Relaxed structures: amorphous Ni65Zr35

A learned potential made each cell by melting and quenching, and DFT then relaxed it at 0 K.

A cell of the glass, with its volume free (Ni65Zr35), relaxed in r2SCAN:
100
Lattice="11.3176 0 0 0 11.3176 0 0 0 11.3176" pbc="T T T"
Ni 5.189 3.789 0.023
Zr 7.384 5.084 0.087
Ni 11.168 7.356 0.106
Zr 6.387 8.403 0.229
Ni 4.201 10.259 0.18
Ni 0.998 1.913 0.251
Ni 8.801 7.459 0.743
Ni 3.573 8.079 0.78
Zr 1.343 9.556 0.786
Ni 8.049 10.679 1.044
Zr 10.323 0.569 1.107
Zr 7.32 1.995 1.068
Zr 3.047 3.119 1.342
Ni 2.987 0.6 1.36
Ni 10.123 3.01 1.406
Ni 9.982 5.411 1.516
Ni 1.764 6.173 1.475
Zr 4.567 5.916 1.554
Ni 10.131 9.412 1.701
Zr 5.67 10.731 2.035
Ni 5.097 1.848 2.338
Ni 0.847 3.861 2.448
Ni 6.003 4.131 2.497
Ni 3.316 9.849 2.508
Ni 8.34 3.962 2.588
Zr 7.564 6.571 2.735
Ni 5.325 8.178 2.695
Ni 7.828 9.089 2.756
Zr 10.958 7.376 2.866
Ni 8.805 1.348 3.083
Zr 1.434 0.883 3.316
Ni 0.842 9.629 3.328
Ni 2.939 4.897 3.357
Zr 2.819 7.554 3.486
Ni 9.61 5.536 3.906
Ni 4.05 0.375 4.001
Zr 9.78 10.44 4.136
Ni 7.034 2.72 4.242
Ni 0.856 5.49 4.195
Zr 10.385 3.138 4.316
Ni 5.113 5.973 4.251
Zr 4.36 3.036 4.425
Zr 6.759 0.294 4.647
Ni 1.79 3.074 4.687
Ni 9.086 7.836 4.822
Ni 2.757 9.849 4.812
Zr 6.565 8.288 5.045
Zr 7.517 4.964 5.311
Ni 0.957 7.933 5.287
Ni 8.865 1.383 5.579
Ni 0.66 10.483 5.59
Ni 4.144 7.844 5.744
Ni 4.856 10.199 5.809
Ni 0.105 1.47 5.988
Zr 2.871 5.517 6.047
Ni 8.326 9.886 6.144
Zr 10.543 5.909 6.224
Zr 2.64 0.84 6.337
Ni 5.074 1.356 6.362
Ni 5.563 3.812 6.477
Ni 0.792 3.92 6.577
Ni 5.708 6.216 6.703
Ni 3.227 3.113 7.135
Ni 8.211 7.433 7.084
Zr 10.576 8.9 7.077
Ni 9.759 3.188 7.164
Ni 6.696 11.044 7.251
Zr 2.53 9.035 7.354
Zr 7.277 2.259 7.479
Ni 1.082 6.906 7.705
Zr 9.697 0.415 7.825
Ni 0.862 11.084 7.902
Ni 4.406 10.778 8.019
Ni 3.677 6.837 8.139
Zr 5.824 8.342 8.138
Zr 8.142 5.231 8.331
Ni 8.107 9.538 8.498
Zr 0.843 2.433 8.563
Ni 2.1 4.839 8.585
Ni 4.791 1.801 8.713
Ni 10.913 4.824 8.662
Zr 4.838 4.534 8.779
Ni 10.2 7.222 8.859
Ni 0.665 9.205 9.44
Ni 7.822 7.347 9.683
Ni 3.923 8.92 9.703
Zr 2.714 0.247 9.892
Ni 2.988 2.896 9.93
Zr 6.227 11.191 9.908
Ni 11.2 0.218 10.036
Ni 6.844 2.729 9.95
Zr 9.495 2.895 10.099
Zr 2.048 7.125 10.113
Ni 8.607 0.581 10.248
Ni 5.171 6.629 10.252
Ni 9.629 5.68 10.507
Zr 9.582 9.394 10.457
Ni 3.194 5.074 10.846
Zr 0.629 4.485 11.128
Ni 4.771 1.485 11.212

A cell of the glass, with its volume free (Ni65Zr35), relaxed in r2SCAN:
100
Lattice="11.3136 0 0 0 11.3136 0 0 0 11.3136" pbc="T T T"
Zr 5.104 1.549 0.074
Ni 9.653 1.659 0.535
Ni 6.945 5.412 0.638
Zr 0.983 2.184 0.846
Zr 2.704 10.741 0.848
Ni 11.153 6.052 0.943
Zr 2.306 7.426 0.886
Zr 6.302 10.204 1.208
Ni 8.976 10.828 1.46
Ni 7.348 1.542 1.569
Ni 8.746 3.837 1.633
Ni 8.116 8.408 1.778
Zr 10.749 8.679 1.837
Ni 0.233 0 2.032
Ni 3.379 2.369 1.967
Ni 3.717 5.643 2.045
Zr 5.804 3.887 2.174
Ni 11.221 4.113 2.239
Zr 5.635 7.24 2.228
Ni 5.09 0.768 2.575
Zr 8.855 6.113 2.673
Ni 4.083 9.36 2.662
Ni 1.677 9.335 2.863
Zr 9.786 1.744 3.03
Ni 0.608 6.393 3.115
Ni 2.739 0.353 3.237
Ni 7.419 10.948 3.385
Ni 0.979 2.078 3.597
Zr 2.358 4.219 3.578
Ni 9.564 9.924 3.613
Ni 8.197 3.975 3.979
Zr 2.896 7.416 4.131
Zr 6.914 1.833 4.238
Ni 4.468 2.632 4.194
Ni 4.687 5.353 4.301
Ni 6.985 6.031 4.357
Zr 7.663 8.604 4.543
Zr 0.391 10.838 4.603
Zr 10.655 4.386 4.724
Zr 5.124 10.555 4.771
Ni 5.243 7.866 4.965
Ni 9.162 0.417 5.109
Zr 10.995 7.748 5.092
Ni 2.702 9.945 5.105
Ni 6.274 3.997 5.44
Ni 1.415 5.871 5.503
Zr 2.731 1.351 5.697
Ni 11.01 1.813 5.721
Ni 1.342 3.455 5.869
Ni 8.701 2.577 6.042
Ni 8.52 4.967 6.175
Ni 9.53 9.622 6.234
Ni 3.999 3.807 6.29
Ni 5.396 1.832 6.379
Ni 3.691 6.25 6.367
Ni 8.722 7.274 6.507
Ni 0.888 9.418 6.776
Zr 7.456 0.157 6.865
Zr 6.295 6.404 6.892
Ni 6.559 9.022 6.933
Ni 10.81 5.917 7.044
Zr 3.853 8.68 7.161
Ni 4.871 11.083 7.452
Ni 1.516 7.255 7.572
Zr 10.886 0.162 7.664
Ni 2.428 11.078 7.673
Ni 1.245 2.03 7.831
Zr 6.865 3.482 7.847
Zr 2.181 4.752 7.807
Zr 10.28 3.545 7.951
Zr 10.265 8.253 8.337
Ni 4.596 5.123 8.543
Ni 8.924 5.667 8.515
Zr 3.758 2.152 8.614
Ni 8.656 1.541 8.678
Ni 8.725 10.292 8.699
Ni 7.737 7.886 8.827
Ni 6.203 1.309 9.021
Ni 5.226 7.491 9.098
Zr 6.183 9.918 9.438
Zr 1.929 9.209 9.489
Ni 6.769 5.691 9.572
Ni 3.026 6.791 9.557
Ni 10.797 1.858 9.774
Ni 1.269 3.339 9.783
Zr 0.477 5.897 9.8
Ni 3.931 11.072 9.823
Ni 1.612 0.653 9.867
Ni 5.46 3.828 10.308
Ni 7.808 0.355 10.708
Zr 7.999 3.192 10.651
Ni 11.261 8.205 10.772
Zr 10.659 10.846 10.757
Zr 8.968 6.588 10.923
Ni 8.672 9.2 10.86
Ni 10.516 3.963 11.145
Ni 4.801 6.167 11.096
Ni 6.626 7.819 11.114
Ni 4.268 8.737 11.117
Zr 3.083 4.332 11.215

A cell of the glass, with its volume free (Ni65Zr35), relaxed in r2SCAN:
100
Lattice="11.2944 0 0 0 11.2944 0 0 0 11.2944" pbc="T T T"
Ni 1.756 8.133 0.218
Ni 4.375 8.282 0.208
Ni 8.546 2.338 0.331
Zr 7.205 8.451 0.501
Zr 2.693 5.925 0.704
Zr 4.669 3.607 0.852
Ni 5.445 6.249 0.901
Ni 0.828 10.411 0.935
Ni 2.118 3.223 0.971
Zr 10.859 1.294 1.052
Zr 7.918 5.136 1.098
Ni 9.635 10.114 1.132
Ni 2.39 0.914 1.236
Ni 11.291 6.345 1.159
Ni 9.306 7.589 1.462
Ni 7.357 11.218 1.515
Ni 6.823 2.874 1.873
Ni 3.027 9.542 1.962
Zr 4.811 0.593 2.111
Ni 9.783 3.594 2.333
Ni 5.763 9.526 2.347
Zr 0.263 8.594 2.489
Ni 7.147 7.233 2.702
Ni 5.935 5.129 2.911
Ni 1.798 6.676 2.946
Zr 0.955 4.24 3.011
Zr 8.403 1.488 3.144
Ni 3.491 4.72 3.14
Zr 4.431 7.377 3.083
Ni 10.658 10.929 3.141
Ni 2.979 2.272 3.293
Zr 8.469 9.417 3.402
Zr 9.725 6.122 3.504
Ni 0.122 1.911 3.579
Zr 1.878 11.246 3.595
Ni 7.957 4.1 3.944
Zr 5.433 3.018 4.074
Ni 6.405 0.029 4.219
Ni 4.206 9.97 4.178
Ni 2.242 8.592 4.368
Ni 6.327 8.885 4.64
Ni 0.162 7.324 4.94
Ni 9.602 0.509 5.044
Zr 6.941 6.425 5.126
Zr 10.019 3.052 5.343
Ni 4.792 5.199 5.358
Zr 2.469 6.068 5.388
Ni 0.259 4.962 5.698
Zr 11.086 9.755 5.686
Zr 4.166 0.707 5.794
Ni 0.626 1.052 5.822
Zr 2.232 3.106 5.881
Ni 9.16 7.892 5.853
Ni 8.238 10.119 5.94
Ni 9.246 5.431 6.01
Ni 2.278 10.385 6.04
Zr 4.457 8.251 6.239
Zr 7.225 1.498 6.349
Ni 7.105 4.191 6.329
Ni 5.054 3.102 6.555
Ni 5.863 10.374 6.574
Ni 1.841 8.176 6.713
Ni 7.106 8.322 7.024
Ni 0.186 2.949 7.611
Ni 3.744 4.85 7.613
Zr 10.942 7.128 7.608
Zr 9.9 0.723 7.692
Ni 8.948 3.339 7.684
Ni 5.584 6.287 7.675
Ni 1.354 5.248 7.78
Zr 1.722 0.722 8.132
Zr 8.11 6.03 8.134
Ni 9.793 9.471 8.056
Ni 3.493 9.837 8.063
Ni 3.712 2.288 8.174
Ni 7.574 10.529 8.191
Ni 0.946 9.523 8.421
Ni 10.495 4.784 8.766
Zr 5.359 0.47 8.911
Zr 5.922 3.723 8.971
Zr 2.784 7.2 8.959
Ni 7.774 1.827 9.085
Zr 5.63 8.545 9.17
Ni 8.201 8.364 9.36
Zr 2.355 3.864 9.594
Ni 10.182 2.206 9.733
Ni 11.1 11.132 9.918
Ni 8.432 4.06 9.968
Ni 4.536 5.642 10.058
Ni 0.681 6.261 10.058
Ni 6.814 6.216 10.194
Ni 1.239 1.686 10.536
Ni 9.393 6.366 10.477
Zr 8.388 11.139 10.473
Ni 3.724 1.653 10.615
Zr 10.689 8.604 10.563
Zr 2.879 10.307 10.616
Ni 6.241 1.632 11.158
Ni 5.503 10.541 11.248
Zr 10.889 4.198 11.272

A cell of the glass, with its volume free (Ni65Zr35), relaxed in r2SCAN:
100
Lattice="11.314 0 0 0 11.314 0 0 0 11.314" pbc="T T T"
Ni 8.187 1.698 0.093
Ni 6.785 3.863 0.246
Ni 9.079 7.633 0.423
Zr 6.057 11.258 0.418
Zr 9.13 4.891 0.545
Ni 6.977 6.437 0.597
Ni 11.296 6.705 0.575
Ni 4.778 5.345 0.872
Ni 3.322 0.26 1.043
Zr 1.809 8.963 1.005
Ni 0.22 11.18 0.997
Zr 4.478 2.677 1.107
Ni 6.846 8.881 1.109
Zr 9.074 10.294 1.067
Ni 0.23 4.074 1.451
Ni 4.486 9.56 1.841
Ni 3.239 7.027 1.936
Ni 6.79 2.312 2.165
Ni 2.674 4.21 2.182
Ni 10.668 8.396 2.15
Zr 1.523 1.792 2.261
Zr 9.545 2.004 2.483
Ni 5.459 7.281 2.512
Ni 10.158 5.981 2.642
Ni 1.147 6.171 2.593
Zr 6.466 4.89 2.834
Ni 7.507 0.205 2.942
Zr 8.127 7.468 2.902
Ni 2.492 10.53 3.007
Zr 4.868 0.512 3.376
Ni 8.862 4.198 3.408
Ni 1.635 8.211 3.462
Ni 6.355 9.317 3.539
Zr 11.235 10.603 3.539
Ni 4.78 3.181 3.633
Ni 8.907 9.72 3.656
Zr 3.51 5.556 4.117
Ni 2.392 3.009 4.349
Ni 0.106 1.859 4.414
Zr 0.229 4.48 4.355
Zr 3.933 8.759 4.408
Ni 9.273 0.707 4.755
Zr 7.22 2.528 4.848
Ni 6.082 6.915 4.825
Zr 10.719 7.693 4.754
Zr 2.234 0.437 5.327
Ni 7.978 8.215 5.41
Ni 1.254 9.462 5.47
Zr 7.204 10.75 5.527
Ni 9.633 2.933 5.598
Ni 5.884 4.66 5.654
Zr 8.464 5.505 5.719
Ni 2.023 7.06 5.714
Ni 9.752 9.851 5.949
Ni 4.634 11.126 5.921
Zr 4.104 2.764 6.087
Ni 11.103 0.408 6.285
Ni 2.044 4.708 6.29
Ni 5.717 8.837 6.362
Ni 1.225 2.476 6.517
Ni 11.144 5.985 6.623
Zr 4.276 6.44 6.938
Ni 3.39 9.144 6.916
Ni 6.152 1.479 7.029
Ni 9.436 7.711 7.256
Ni 0.669 8.132 7.322
Ni 7.646 3.554 7.373
Ni 7.033 7.135 7.374
Ni 7.883 9.581 7.611
Ni 1.638 10.532 7.661
Zr 8.908 1.181 7.76
Zr 10.612 3.843 7.788
Ni 3.268 0.985 7.852
Ni 5.153 4.039 7.929
Ni 8.765 5.647 8.343
Ni 1.555 5.902 8.329
Ni 0.291 1.33 8.389
Zr 10.576 9.897 8.392
Zr 5.332 10.661 8.445
Ni 5.157 8.093 8.69
Zr 2.406 3.388 8.761
Zr 2.423 8.295 9.149
Ni 3.871 5.964 9.355
Zr 10.697 6.885 9.413
Zr 6.382 2.289 9.498
Zr 6.518 5.503 9.478
Ni 8.696 3.574 9.685
Ni 7.746 11.138 9.679
Zr 7.7 8.47 9.809
Zr 1.712 0.144 10.124
Ni 4.07 1.308 10.196
Ni 0.079 4.622 10.191
Ni 10.051 0.064 10.263
Ni 4.423 3.867 10.259
Ni 3.857 10.025 10.57
Zr 10.807 2.291 10.816
Ni 10.949 9.085 10.902
Ni 2.124 2.817 11.25
Zr 4.803 7.74 11.23
Zr 2.208 5.51 11.28

A cell of the glass, with its volume free (Ni65Zr35), relaxed in r2SCAN:
100
Lattice="11.3094 0 0 0 11.3094 0 0 0 11.3094" pbc="T T T"
Zr 6.638 6.528 0.026
Ni 4.242 4.485 0.168
Ni 1.418 1.091 0.343
Ni 10.653 8.33 0.424
Zr 6.624 3.001 0.534
Zr 3.769 10.222 0.647
Zr 10.216 5.538 0.728
Ni 1.238 6.846 0.821
Ni 0.053 3.072 0.979
Ni 10.335 0.955 1.065
Ni 8.636 7.563 1.38
Zr 6.962 9.636 1.381
Ni 8.023 0.861 1.586
Ni 2.405 3.327 1.591
Ni 7.894 4.984 1.757
Ni 4.868 7.916 1.757
Ni 9.513 10.087 1.789
Ni 3.02 0.98 2.05
Ni 5.611 4.845 2.202
Zr 3.166 5.791 2.212
Zr 0.803 10.562 2.222
Ni 5.557 0.553 2.305
Ni 2.479 8.446 2.286
Ni 0.531 4.883 2.638
Zr 9.346 3.107 2.688
Zr 11.058 7.692 2.968
Ni 6.91 2.487 3.074
Zr 4.36 2.852 3.173
Zr 0.93 2.257 3.426
Ni 9.228 6.021 3.394
Zr 6.685 6.862 3.411
Ni 10.108 0.742 3.539
Ni 8.41 8.699 3.597
Ni 5.845 9.324 3.749
Zr 3.683 10.805 3.928
Zr 7.602 11.242 4.02
Ni 1.708 6.514 4.17
Ni 10.422 9.847 4.211
Ni 2.385 4.197 4.271
Ni 4.546 5.393 4.344
Ni 1.601 9.105 4.482
Ni 0.95 0.145 4.966
Ni 5.533 1.492 4.999
Ni 8.576 2.153 5.017
Zr 6.861 4.157 5.038
Zr 3.987 7.847 4.961
Ni 2.93 1.615 5.145
Zr 10.589 4.911 5.138
Ni 9.941 7.753 5.394
Ni 10.749 2.089 5.664
Ni 8.148 6.277 5.692
Ni 4.26 3.583 5.878
Ni 5.279 10.554 6.03
Ni 9.473 11.194 5.987
Ni 2.954 5.579 6.169
Zr 7.125 8.722 6.156
Ni 0.121 9.656 6.319
Zr 1.543 3.298 6.546
Ni 5.467 6.108 6.469
Zr 1.02 7.311 6.497
Ni 8.796 3.771 6.831
Zr 2.822 10.042 6.912
Zr 7.159 1.241 6.965
Ni 10.165 6.094 7.437
Ni 4.868 8.481 7.423
Zr 4.01 1.538 7.491
Ni 6.088 3.554 7.478
Zr 0.364 0.547 7.643
Ni 9.464 1.6 7.904
Zr 9.729 8.633 7.975
Zr 7.571 5.811 8.127
Ni 2.97 7.164 8.069
Ni 8.371 10.622 8.137
Ni 1.307 5.186 8.18
Zr 3.879 4.647 8.465
Ni 1.049 9.289 8.61
Ni 1.823 2.505 8.947
Zr 10.356 3.967 8.915
Ni 7.235 8.442 8.91
Zr 5.621 10.516 8.89
Ni 5.354 6.858 8.995
Ni 7.866 3.084 9.079
Ni 5.821 1.909 9.299
Ni 3.384 9.186 9.374
Ni 2.324 0.055 9.509
Zr 0.437 7.062 9.681
Ni 5.97 4.405 9.784
Ni 11.029 1.756 10.127
Ni 9.157 7.066 10.051
Zr 8.282 0.723 10.231
Ni 8.277 4.86 10.522
Zr 10.979 10.514 10.469
Ni 5.529 8.752 10.716
Ni 8.588 9.302 10.702
Zr 3.723 1.984 10.815
Zr 1.636 4.387 10.786
Zr 3.503 7.088 10.76
Ni 1.635 9.089 11.145
Ni 5.902 0.468 11.291
Ni 9.225 2.893 11.306

A cell of the glass, with its volume free (Ni65Zr35), relaxed in r2SCAN:
100
Lattice="11.321 0 0 0 11.321 0 0 0 11.321" pbc="T T T"
Zr 10.832 10.984 0.088
Ni 1.467 3.63 0.305
Ni 6.982 7.722 0.292
Ni 5.225 9.46 0.268
Ni 1.721 1.307 0.389
Ni 2.694 10.04 0.68
Ni 8.35 5.883 0.814
Ni 3.798 7.717 0.914
Zr 1.295 7.913 0.853
Ni 8.096 3.618 0.961
Zr 5.604 5.193 1.012
Ni 3.101 5.139 1.338
Ni 8.115 1.268 1.352
Zr 7.784 9.983 1.383
Ni 5.814 0.585 1.49
Zr 10.542 2.463 1.486
Ni 10.513 6.789 1.73
Zr 3.658 2.425 1.982
Ni 10.496 9.217 2.043
Ni 6.294 2.679 2.315
Ni 5.89 7.616 2.505
Ni 9.511 4.62 2.625
Zr 0.828 5.006 2.603
Zr 1.338 11.236 2.559
Ni 9.871 0.279 2.666
Zr 4.895 10.002 2.817
Zr 8.385 7.19 2.926
Ni 1.215 2.514 3.023
Ni 7.067 4.882 3.046
Ni 2.625 9.06 3.079
Zr 3.583 6.689 3.304
Ni 0.737 7.671 3.392
Ni 7.402 0.052 3.551
Ni 2.971 4.244 3.742
Zr 8.347 2.495 3.848
Ni 5.233 1.039 3.993
Ni 10.38 6.19 4.225
Ni 7.031 8.942 4.242
Ni 2.915 1.776 4.417
Zr 9.465 9.835 4.423
Zr 5.235 3.524 4.616
Ni 0.916 9.797 4.57
Ni 10.72 3.797 4.728
Zr 11.212 1.273 5.028
Ni 8.515 4.971 5.049
Ni 1.375 5.89 4.991
Ni 4.706 8.482 4.973
Zr 6.317 6.382 5.078
Zr 3.173 10.893 5.397
Ni 8.642 7.455 5.527
Ni 10.974 7.983 5.531
Ni 3.827 5.596 5.765
Zr 1.972 3.623 6.037
Zr 2.335 7.981 5.996
Zr 6.3 10.731 5.966
Ni 8.863 0.485 6.066
Ni 6.689 1.835 6.076
Ni 4.211 1.811 6.507
Ni 11.039 10.238 6.506
Zr 10.685 5.643 6.813
Ni 6.642 8.336 6.797
Ni 1.686 1.05 6.879
Zr 8.533 3.19 6.957
Ni 5.975 4.277 7.056
Ni 11.207 2.835 7.237
Ni 4.325 9.25 7.246
Ni 7.857 5.954 7.292
Zr 9.126 8.913 7.636
Ni 1.832 10.061 7.55
Ni 2.131 6.07 7.665
Ni 0.434 7.997 7.726
Ni 3.702 4.132 7.883
Zr 4.936 6.651 7.913
Ni 7.748 0.471 8.156
Ni 3.837 0.04 8.265
Zr 10.683 0.516 8.313
Zr 5.696 2.109 8.64
Ni 9.852 3.942 8.898
Ni 0.866 4.393 8.884
Ni 9.682 6.533 8.915
Zr 2.305 2.267 8.998
Ni 7.403 7.501 9.127
Zr 6.125 9.685 9.186
Ni 11.213 9.453 9.424
Zr 2.831 8.78 9.481
Ni 5.192 4.63 9.732
Ni 0.653 6.944 9.729
Zr 7.576 5.027 9.753
Ni 1.699 11.147 9.788
Ni 8.815 10.421 9.875
Zr 8.616 2.023 10.233
Ni 11.23 2.339 10.178
Zr 2.806 5.598 10.191
Ni 5.113 7.239 10.326
Ni 6.845 0.262 10.669
Zr 4.171 0.416 10.828
Ni 3.794 3.131 10.879
Zr 9.494 8.044 10.904
Zr 10.674 5.06 11.056
Ni 6.139 2.642 11.207
